Relaxed surfaces of LaCoGe3 (I4mm)

Miller indices refer to the conventional cell with roughly a = 4.3 Å, c = 9.8 Å. A slab's termination, or an adsorbate's site, needn't be the most stable one. Unless it was free, the lattice is the bulk crystal's, which may come from another functional.

A (100) slab with H added as an adsorbate (Co8Ge24HLa8), relaxed in RPBE with the first 20 atoms held:
41
Lattice="8.8 0 0 0 10.0198 0 0 0 22.24" pbc="T T F"
Ge 2.2 2.486 6.5
Ge 6.6 2.486 6.5
Ge 0 5.748 6.465
Ge 4.4 5.748 6.465
Ge 2.2 7.431 6.482
Ge 6.6 7.431 6.482
La 0 0.023 6.719
La 4.4 0.023 6.719
Co 0 3.413 6.778
Co 4.4 3.413 6.778
Ge 0 7.396 8.687
Ge 4.4 7.396 8.687
Co 2.2 8.343 8.748
Co 6.6 8.343 8.748
Ge 2.2 0.654 8.756
Ge 6.6 0.654 8.756
Ge 0 2.404 8.835
Ge 4.4 2.404 8.835
La 2.2 4.968 8.759
La 6.6 4.968 8.759
Ge 2.2 7.424 10.91
Ge 6.6 7.414 10.901
Ge 6.6 2.39 11.046
Co 0.003 3.33 10.994
Co 4.396 3.33 10.994
Ge 4.404 5.657 10.971
Ge 8.796 5.658 10.971
La 0.002 9.984 10.982
La 4.398 9.984 10.982
Ge 2.2 2.387 11.077
Co 6.6 8.475 12.937
La 6.6 5.013 13.015
Co 2.2 8.333 13.04
La 2.2 5.108 13.054
Ge 4.467 7.493 13.211
Ge 8.733 7.493 13.212
Ge 2.2 0.655 13.295
Ge 6.6 0.768 13.273
Ge 0.051 2.425 13.264
Ge 4.349 2.425 13.264
H 2.2 7.46 14.318

A (100) slab with H added as an adsorbate (Co8Ge24HLa8), relaxed in RPBE with the first 20 atoms held:
41
Lattice="8.8 0 0 0 10.0198 0 0 0 22.24" pbc="T T F"
Ge 2.2 2.486 6.5
Ge 6.6 2.486 6.5
Ge 0 5.748 6.465
Ge 4.4 5.748 6.465
Ge 2.2 7.431 6.482
Ge 6.6 7.431 6.482
La 0 0.023 6.719
La 4.4 0.023 6.719
Co 0 3.413 6.778
Co 4.4 3.413 6.778
Ge 0 7.396 8.687
Ge 4.4 7.396 8.687
Co 2.2 8.343 8.748
Co 6.6 8.343 8.748
Ge 2.2 0.654 8.756
Ge 6.6 0.654 8.756
Ge 0 2.404 8.835
Ge 4.4 2.404 8.835
La 2.2 4.968 8.759
La 6.6 4.968 8.759
Ge 0 5.654 10.873
Ge 2.187 7.438 10.927
Ge 6.613 7.438 10.927
Co 0 3.341 10.984
Co 4.4 3.337 10.99
Ge 4.4 5.667 11.006
La 0 9.988 10.963
La 4.4 9.997 10.98
Ge 2.202 2.406 11.067
Ge 6.598 2.405 11.067
La 2.147 5.113 13.046
La 6.652 5.113 13.046
Co 2.2 8.432 13.002
Co 6.6 8.432 13.001
Ge 4.4 7.537 13.249
Ge 2.196 0.745 13.274
Ge 6.604 0.745 13.275
Ge 0 2.441 13.255
Ge 4.4 2.456 13.254
Ge 0 7.819 13.548
H 0 6.014 13.742
